Relaxed structures: Pbcn FeAl3Si2(001) on Pm-3m KMnF3(100)

1 cell of FeAl3Si2(001) on 1 of KMnF3(100), with [010] along [011]; the film is strained by −2.3% and −2.3% in the plane and +1.2% along its normal. The learned potential PET-MAD placed the film on the substrate, for up to three pairs of terminations. DFT then relaxed up to 6 Å on each side of the interface, with the rest of the substrate held and the rest of the film rigid, and the same atoms of each slab alone.

The interface (18 Al, 30 F, 6 Fe, 10 K, 10 Mn and 12 Si atoms), relaxed in r2SCAN+rVV10:
86
Lattice="5.8731 0 0 0 5.8731 0 0 0 48" pbc="T T F"
F 5.864 0.002 7.375
F 2.938 2.936 7.376
K 2.943 0.005 7.588
K 0 2.938 7.589
Mn 2.935 2.936 9.322
Mn 5.872 5.872 9.321
F 1.47 1.468 9.379
F 4.404 1.468 9.381
F 1.469 4.408 9.376
F 4.406 4.405 9.379
F 0.002 0 11.313
F 2.935 2.936 11.315
K 2.934 0.001 11.365
K 5.871 2.937 11.367
Mn 0 0 13.289
F 1.468 1.468 13.289
F 4.405 1.468 13.289
Mn 2.937 2.937 13.289
F 1.468 4.405 13.289
F 4.405 4.405 13.289
F 0 0 15.365
K 2.937 0 15.365
K 0 2.937 15.365
F 2.937 2.937 15.365
Mn 0 0 17.441
F 1.468 1.468 17.441
F 4.405 1.468 17.441
Mn 2.937 2.937 17.441
F 1.468 4.405 17.441
F 4.405 4.405 17.441
F 0 0 19.518
K 2.937 0 19.518
K 0 2.937 19.518
F 2.937 2.937 19.518
F 1.504 1.433 21.511
F 4.425 1.484 21.494
Mn 2.953 2.929 21.627
F 1.468 4.394 21.584
F 4.427 4.382 21.568
Mn 0 5.868 21.611
K 2.982 0.004 23.271
K 0.161 2.824 23.486
F 5.712 0.203 23.69
F 2.804 2.866 23.731
F 4.708 4.071 25.138
F 1.844 4.934 25.371
F 3.583 0.952 25.569
F 1.169 1.466 25.711
Mn 3.076 3.242 25.948
Mn 5.475 5.776 25.86
Al 2.239 0.3 26.652
Al 4.453 1.399 28.138
Al 1.429 2.585 28.117
Si 3.375 4.316 28.214
Si 0.32 5.322 28.233
Fe 2.343 0.437 29.049
Fe 5.276 3.408 29.176
Si 0.342 1.394 30.023
Si 3.253 2.431 30.05
Al 1.485 4.227 30.2
Al 4.399 5.507 30.204
Al 2.241 0.459 31.484
Al 5.192 3.402 31.496
Al 0.074 1.264 32.782
Al 3.023 2.574 32.789
Si 1.224 4.356 32.951
Si 4.154 5.353 32.957
Fe 2.166 0.455 33.865
Fe 5.101 3.392 33.863
Si 4.163 1.42 34.777
Si 1.216 2.412 34.776
Al 3.006 4.199 34.942
Al 0.086 5.516 34.944
Al 2.239 0.471 36.222
Al 5.171 3.388 36.241
Al 4.437 1.215 37.507
Al 1.495 2.601 37.535
Si 3.29 4.384 37.718
Si 0.374 5.342 37.737
Fe 2.365 0.466 38.53
Fe 5.297 3.374 38.587
Si 3.336 2.479 39.427
Si 0.316 1.427 39.47
Al 4.434 5.397 39.745
Al 1.446 4.232 39.758
Al 2.26 0.714 40.987

The strained slab of Pbcn FeAl3Si2(001) alone (18 Al, 6 Fe and 12 Si atoms), relaxed in r2SCAN+rVV10:
36
Lattice="5.8731 0 0 0 5.8731 0 0 0 28" pbc="T T F"
Al 2.23 0.123 6.849
Al 4.416 1.348 8.128
Al 1.416 2.506 8.131
Si 3.291 4.215 8.426
Si 0.272 5.35 8.412
Fe 2.338 0.406 9.31
Fe 5.269 3.365 9.269
Si 0.35 1.39 10.126
Si 3.274 2.348 10.14
Al 1.464 4.159 10.32
Al 4.394 5.482 10.338
Al 2.216 0.39 11.633
Al 5.169 3.343 11.62
Al 0.054 1.214 12.914
Al 3.002 2.524 12.921
Si 1.204 4.306 13.084
Si 4.134 5.303 13.089
Fe 2.145 0.405 13.998
Fe 5.081 3.342 13.995
Si 4.143 1.37 14.909
Si 1.196 2.362 14.908
Al 2.985 4.149 15.074
Al 0.065 5.466 15.077
Al 2.219 0.421 16.355
Al 5.151 3.338 16.373
Al 4.417 1.165 17.639
Al 1.475 2.551 17.668
Si 3.27 4.334 17.851
Si 0.354 5.292 17.87
Fe 2.345 0.416 18.663
Fe 5.276 3.325 18.719
Si 0.296 1.377 19.602
Si 3.315 2.429 19.559
Al 1.426 4.182 19.89
Al 4.414 5.347 19.878
Al 2.24 0.664 21.119

The interface (18 Al, 30 F, 6 Fe, 10 K, 10 Mn and 12 Si atoms), relaxed in r2SCAN+rVV10:
86
Lattice="5.8731 0 0 0 5.8731 0 0 0 46.08" pbc="T T F"
F 5.864 0.002 6.688
F 2.938 2.936 6.69
K 2.943 0.005 6.901
K 0 2.938 6.903
Mn 2.935 2.936 8.636
Mn 5.872 5.872 8.634
F 1.47 1.468 8.692
F 4.404 1.468 8.695
F 1.469 4.408 8.689
F 4.406 4.405 8.692
F 0.002 0 10.626
F 2.935 2.936 10.628
K 2.934 0.001 10.679
K 5.871 2.937 10.681
Mn 0 0 12.602
F 1.468 1.468 12.602
F 4.405 1.468 12.602
Mn 2.937 2.937 12.602
F 1.468 4.405 12.602
F 4.405 4.405 12.602
F 0 0 14.678
K 2.937 0 14.678
K 0 2.937 14.678
F 2.937 2.937 14.678
Mn 0 0 16.755
F 1.468 1.468 16.755
F 4.405 1.468 16.755
Mn 2.937 2.937 16.755
F 1.468 4.405 16.755
F 4.405 4.405 16.755
F 0 0 18.831
K 2.937 0 18.831
K 0 2.937 18.831
F 2.937 2.937 18.831
F 1.459 4.405 20.737
F 4.396 4.407 20.736
F 1.465 1.466 20.873
F 4.402 1.474 20.873
Mn 2.929 2.942 20.883
Mn 5.866 5.87 20.883
K 5.86 3.003 22.669
K 2.926 5.813 22.67
F 2.903 3.227 22.913
F 5.837 5.589 22.913
F 1.42 1.467 24.204
F 4.356 1.478 24.207
F 4.714 4.154 24.837
F 1.779 4.665 24.837
Mn 5.799 0.274 24.946
Mn 2.861 2.671 24.946
Al 4.966 3.856 26.581
Al 2.031 4.963 26.581
Si 3.822 0.868 26.981
Si 0.885 2.079 26.981
Fe 5.869 0.038 27.713
Fe 2.932 2.909 27.713
Si 0.938 3.957 28.605
Si 3.874 4.863 28.606
Al 2.056 0.777 28.797
Al 4.992 2.17 28.799
Al 5.745 0.012 30.065
Al 2.808 2.935 30.066
Al 0.672 3.771 31.336
Al 3.613 5.044 31.341
Si 1.811 0.971 31.519
Si 4.74 1.968 31.525
Fe 5.687 0.007 32.43
Fe 2.752 2.943 32.433
Si 4.749 3.908 33.345
Si 1.803 4.9 33.343
Al 3.592 0.814 33.509
Al 0.672 2.131 33.512
Al 2.819 2.965 34.798
Al 5.747 5.861 34.794
Al 5.03 3.689 36.066
Al 2.09 5.138 36.059
Si 3.908 1.032 36.285
Si 0.973 1.915 36.284
Fe 2.962 2.973 37.143
Fe 0.023 5.848 37.142
Si 0.953 3.828 37.936
Si 3.878 4.995 37.936
Al 2.074 0.917 38.371
Al 5.015 2.026 38.366
Al 2.875 3.41 39.642
Al 5.795 5.392 39.642

The strained slab of Pbcn FeAl3Si2(001) alone (18 Al, 6 Fe and 12 Si atoms), relaxed in r2SCAN+rVV10:
36
Lattice="5.8731 0 0 0 5.8731 0 0 0 26.88" pbc="T T F"
Al 4.973 3.863 6.927
Al 2.037 4.971 6.927
Si 3.858 0.912 7.219
Si 0.92 2.049 7.22
Fe 5.866 0.044 8.029
Fe 2.929 2.916 8.029
Si 0.93 3.94 8.907
Si 3.866 4.893 8.908
Al 2.06 0.803 9.08
Al 4.996 2.158 9.082
Al 5.751 0.018 10.362
Al 2.815 2.942 10.362
Al 0.665 3.772 11.635
Al 3.605 5.054 11.64
Si 1.802 0.977 11.817
Si 4.732 1.974 11.823
Fe 5.679 0.013 12.729
Fe 2.743 2.949 12.732
Si 4.741 3.914 13.643
Si 1.794 4.906 13.642
Al 3.583 0.82 13.808
Al 0.663 2.137 13.81
Al 2.811 2.971 15.096
Al 5.739 5.867 15.093
Al 5.022 3.695 16.364
Al 2.082 5.144 16.358
Si 3.9 1.038 16.583
Si 0.965 1.92 16.583
Fe 2.953 2.979 17.442
Fe 0.014 5.854 17.441
Si 0.945 3.834 18.235
Si 3.869 5 18.234
Al 2.065 0.923 18.669
Al 5.007 2.032 18.665
Al 2.866 3.416 19.94
Al 5.786 5.398 19.941

The interface (18 Al, 30 F, 6 Fe, 10 K, 10 Mn and 12 Si atoms), relaxed in r2SCAN+rVV10:
86
Lattice="5.8731 0 0 0 5.8731 0 0 0 46.08" pbc="T T F"
F 5.864 0.002 6.864
F 2.938 2.936 6.866
K 2.943 0.005 7.077
K 0 2.938 7.079
Mn 2.935 2.936 8.811
Mn 5.872 5.872 8.81
F 1.47 1.468 8.868
F 4.404 1.468 8.87
F 1.469 4.408 8.865
F 4.406 4.405 8.868
F 0.002 0 10.802
F 2.935 2.936 10.804
K 2.934 0.001 10.854
K 5.871 2.937 10.856
Mn 0 0 12.778
F 1.468 1.468 12.778
F 4.405 1.468 12.778
Mn 2.937 2.937 12.778
F 1.468 4.405 12.778
F 4.405 4.405 12.778
F 0 0 14.854
K 2.937 0 14.854
K 0 2.937 14.854
F 2.937 2.937 14.854
Mn 0 0 16.931
F 1.468 1.468 16.931
F 4.405 1.468 16.931
Mn 2.937 2.937 16.931
F 1.468 4.405 16.931
F 4.405 4.405 16.931
F 0 0 19.007
K 2.937 0 19.007
K 0 2.937 19.007
F 2.937 2.937 19.007
F 4.441 4.387 20.911
F 1.484 1.481 21.126
F 4.401 1.455 21.087
Mn 2.958 2.952 21.109
F 1.498 4.409 21.059
Mn 0.021 5.862 21.099
K 5.818 2.918 22.914
K 3.06 5.848 22.991
F 3.216 3.288 23.214
F 5.739 5.663 23.172
F 1.588 1.493 24.343
F 4.321 1.338 24.903
F 1.017 4.052 24.978
Mn 0.31 0.257 25.229
Mn 2.805 2.928 25.245
F 3.153 5.024 26.091
Al 4.521 1.732 26.803
Al 0.491 3.785 26.755
Al 3.344 4.987 27.888
Al 0.453 0.255 27.976
Si 2.28 2.135 27.994
Si 5.046 3.257 28.681
Fe 1.286 4.063 29.122
Fe 4.239 1.16 29.165
Si 2.281 0.13 29.971
Si 5.18 5.139 30.083
Al 0.553 1.869 30.233
Al 3.212 3.225 30.233
Al 4.151 1.175 31.527
Al 1.164 4.109 31.519
Al 1.977 0.334 32.818
Al 4.901 4.896 32.811
Si 0.178 2.115 32.98
Si 3.108 3.112 32.986
Fe 4.055 1.151 33.892
Fe 1.12 4.088 33.894
Si 0.17 0.172 34.804
Si 3.117 5.052 34.806
Al 1.96 1.959 34.971
Al 4.912 3.275 34.973
Al 4.115 1.149 36.254
Al 1.19 4.092 36.258
Al 0.44 0.381 37.511
Al 3.38 4.863 37.518
Si 2.238 2.141 37.714
Si 5.176 3.096 37.711
Fe 4.246 1.122 38.603
Fe 1.312 4.118 38.605
Si 2.237 0.226 39.412
Si 5.186 5.018 39.412
Al 0.437 2.036 39.687
Al 3.377 3.203 39.688

The strained slab of Pbcn FeAl3Si2(001) alone (18 Al, 6 Fe and 12 Si atoms), relaxed in r2SCAN+rVV10:
36
Lattice="5.8731 0 0 0 5.8731 0 0 0 26.88" pbc="T T F"
Al 4.203 1.926 6.924
Al 1.247 3.951 6.923
Al 0.434 0.555 8.199
Al 3.367 5.328 8.2
Si 2.221 2.321 8.58
Si 5.152 3.564 8.588
Fe 4.237 1.508 9.438
Fe 1.3 4.376 9.437
Si 2.261 0.45 10.277
Si 5.197 5.435 10.277
Al 0.435 2.253 10.481
Al 3.366 3.629 10.483
Al 4.122 1.491 11.779
Al 1.182 4.394 11.78
Al 1.961 0.656 13.075
Al 4.886 5.218 13.067
Si 0.163 2.438 13.237
Si 3.092 3.435 13.243
Fe 4.039 1.474 14.149
Fe 1.104 4.41 14.151
Si 0.154 0.494 15.061
Si 3.101 5.375 15.063
Al 1.944 2.281 15.227
Al 4.897 3.597 15.23
Al 4.1 1.471 16.511
Al 1.175 4.415 16.515
Al 0.424 0.704 17.767
Al 3.365 5.185 17.775
Si 2.222 2.464 17.971
Si 5.16 3.418 17.967
Fe 4.231 1.444 18.86
Fe 1.296 4.441 18.862
Si 2.221 0.548 19.668
Si 5.17 5.34 19.668
Al 0.421 2.358 19.943
Al 3.361 3.525 19.945
